Relaxed surfaces of LuRh2 (Fd-3m)

Miller indices refer to the conventional cell with roughly a = 7.4 Å. A slab's termination, or an adsorbate's site, needn't be the most stable one. Unless it was free, the lattice is the bulk crystal's, which may come from another functional.

A (111) slab (8 Lu and 16 Rh atoms), relaxed in RPBE with the first 12 atoms held:
24
Lattice="5.3264 0 0 0 9.2256 0 0 0 23.938" pbc="T T F"
Rh 0 1.538 10.338
Rh 2.663 1.538 10.338
Rh 3.995 3.844 10.338
Rh 0 6.15 10.338
Rh 2.663 6.15 10.338
Rh 1.332 8.457 10.338
Lu 1.332 3.844 11.969
Lu 3.995 8.457 11.969
Rh 1.332 0.769 12.513
Rh 3.995 5.382 12.513
Lu 3.995 2.306 13.056
Lu 1.332 6.919 13.056
Lu 1.332 0.791 7.838
Rh 3.995 2.024 8.101
Rh 1.332 7.196 8.061
Lu 3.995 8.191 8.68
Lu 1.332 4.094 8.763
Rh 2.684 0.022 14.621
Rh 5.306 0.022 14.621
Rh 0.012 4.54 14.589
Rh 2.651 4.54 14.589
Rh 3.995 6.948 14.557
Rh 1.332 2.293 14.737
Lu 3.995 2.277 16.078

A (111) slab (8 Lu and 16 Rh atoms), relaxed in RPBE with the first 15 atoms held:
24
Lattice="5.3264 0 0 0 9.2256 0 0 0 23.938" pbc="T T F"
Lu 1.332 0.791 6.588
Rh 1.332 7.196 6.811
Rh 3.995 2.024 6.851
Lu 3.995 8.191 7.43
Lu 1.332 4.094 7.513
Rh 0 1.538 9.088
Rh 2.663 1.538 9.088
Rh 3.995 3.844 9.088
Rh 0 6.15 9.088
Rh 2.663 6.15 9.088
Rh 1.332 8.457 9.088
Lu 1.332 3.844 10.719
Lu 3.995 8.457 10.719
Rh 1.332 0.769 11.263
Rh 3.995 5.382 11.263
Lu 3.995 2.306 11.673
Lu 1.332 6.918 12.093
Rh 0.004 4.519 13.345
Rh 2.659 4.519 13.345
Rh 2.697 0.032 13.365
Rh 5.293 0.032 13.365
Rh 3.995 6.922 13.356
Rh 1.332 2.283 13.454
Lu 3.995 2.297 14.766

A (111) slab with N added as an adsorbate (8 Lu, 1 N and 16 Rh atoms), relaxed in RPBE with the first 13 atoms held:
25
Lattice="5.3264 0 0 0 9.2256 0 0 0 23.938" pbc="T T F"
Lu 3.995 2.277 6.61
Rh 1.332 2.293 7.951
Rh 2.684 0.022 8.067
Rh 5.306 0.022 8.067
Rh 0.012 4.54 8.099
Rh 2.651 4.54 8.099
Rh 3.995 6.948 8.131
Lu 3.995 2.306 9.632
Lu 1.332 6.919 9.632
Rh 1.332 0.769 10.175
Rh 3.995 5.382 10.175
Lu 1.332 3.844 10.719
Lu 3.995 8.457 10.719
Rh 2.699 1.506 12.3
Rh 5.319 1.547 12.312
Rh 2.592 6.131 12.297
Rh 5.291 6.194 12.306
Rh 1.312 8.451 12.275
Rh 4.003 3.83 12.351
Lu 3.893 8.21 13.943
Lu 1.27 4.104 14.108
Rh 3.951 2.292 14.518
Rh 1.242 7.223 14.574
Lu 1.178 0.913 14.88
N 2.336 2.674 15.402

A (111) slab with N added as an adsorbate (8 Lu, 1 N and 16 Rh atoms), relaxed in RPBE with the first 15 atoms held:
25
Lattice="5.3264 0 0 0 9.2256 0 0 0 23.938" pbc="T T F"
Lu 1.332 0.791 6.588
Rh 1.332 7.196 6.811
Rh 3.995 2.024 6.851
Lu 3.995 8.191 7.43
Lu 1.332 4.094 7.513
Rh 0 1.538 9.088
Rh 2.663 1.538 9.088
Rh 3.995 3.844 9.088
Rh 0 6.15 9.088
Rh 2.663 6.15 9.088
Rh 1.332 8.457 9.088
Lu 1.332 3.844 10.719
Lu 3.995 8.457 10.719
Rh 1.332 0.769 11.263
Rh 3.995 5.382 11.263
Lu 3.995 2.305 11.699
Lu 1.331 6.935 12.082
Rh 0.01 4.521 13.343
Rh 2.65 4.523 13.342
Rh 0.013 0.065 13.485
Rh 2.646 0.063 13.487
Rh 1.331 2.294 13.502
Rh 3.995 6.825 13.515
N 3.993 8.432 14.527
Lu 3.988 2.396 14.809

A (111) slab with O added as an adsorbate (8 Lu, 1 O and 16 Rh atoms), relaxed in RPBE with the first 13 atoms held:
25
Lattice="5.3264 0 0 0 9.2256 0 0 0 23.938" pbc="T T F"
Lu 3.995 2.277 6.61
Rh 1.332 2.293 7.951
Rh 2.684 0.022 8.067
Rh 5.306 0.022 8.067
Rh 0.012 4.54 8.099
Rh 2.651 4.54 8.099
Rh 3.995 6.948 8.131
Lu 3.995 2.306 9.632
Lu 1.332 6.919 9.632
Rh 1.332 0.769 10.175
Rh 3.995 5.382 10.175
Lu 1.332 3.844 10.719
Lu 3.995 8.457 10.719
Rh 2.738 1.507 12.265
Rh 2.618 6.169 12.3
Rh 5.31 6.202 12.304
Rh 1.314 8.463 12.283
Rh 0.071 1.612 12.364
Rh 3.993 3.833 12.356
Lu 3.905 8.26 13.969
Lu 1.372 4.076 14.062
Rh 3.909 2.021 14.527
Rh 1.256 7.185 14.565
Lu 1.204 0.901 14.906
O 2.038 2.727 15.509

A (111) slab with O added as an adsorbate (8 Lu, 1 O and 16 Rh atoms), relaxed in RPBE with the first 13 atoms held:
25
Lattice="5.3264 0 0 0 9.2256 0 0 0 23.938" pbc="T T F"
Lu 3.995 2.277 6.61
Rh 1.332 2.293 7.951
Rh 2.684 0.022 8.067
Rh 5.306 0.022 8.067
Rh 0.012 4.54 8.099
Rh 2.651 4.54 8.099
Rh 3.995 6.948 8.131
Lu 3.995 2.306 9.632
Lu 1.332 6.919 9.632
Rh 1.332 0.769 10.175
Rh 3.995 5.382 10.175
Lu 1.332 3.844 10.719
Lu 3.995 8.457 10.719
Rh 2.67 1.551 12.307
Rh 5.32 1.551 12.307
Rh 0.012 6.19 12.293
Rh 2.651 6.19 12.293
Rh 1.332 8.462 12.284
Rh 3.995 3.831 12.368
Lu 3.995 8.261 13.974
Lu 1.332 4.098 14.077
Rh 3.995 1.955 14.514
Rh 1.332 7.172 14.55
Lu 1.332 0.928 14.936
O 1.332 2.837 15.674

A (111) slab (8 Lu and 16 Rh atoms), relaxed in RPBE with the first 13 atoms held:
24
Lattice="5.3264 0 0 0 9.2256 0 0 0 23.938" pbc="T T F"
Lu 3.995 2.277 6.61
Rh 1.332 2.293 7.951
Rh 2.684 0.022 8.067
Rh 5.306 0.022 8.067
Rh 0.012 4.54 8.099
Rh 2.651 4.54 8.099
Rh 3.995 6.948 8.131
Lu 3.995 2.306 9.632
Lu 1.332 6.919 9.632
Rh 1.332 0.769 10.175
Rh 3.995 5.382 10.175
Lu 1.332 3.844 10.719
Lu 3.995 8.457 10.719
Rh 2.677 1.564 12.313
Rh 5.313 1.563 12.315
Rh 0.02 6.155 12.311
Rh 2.647 6.156 12.312
Rh 1.332 8.444 12.263
Rh 3.996 3.826 12.403
Lu 1.339 4.112 13.927
Lu 3.997 8.187 13.99
Rh 3.991 1.995 14.576
Rh 1.334 7.22 14.584
Lu 1.333 0.792 14.797
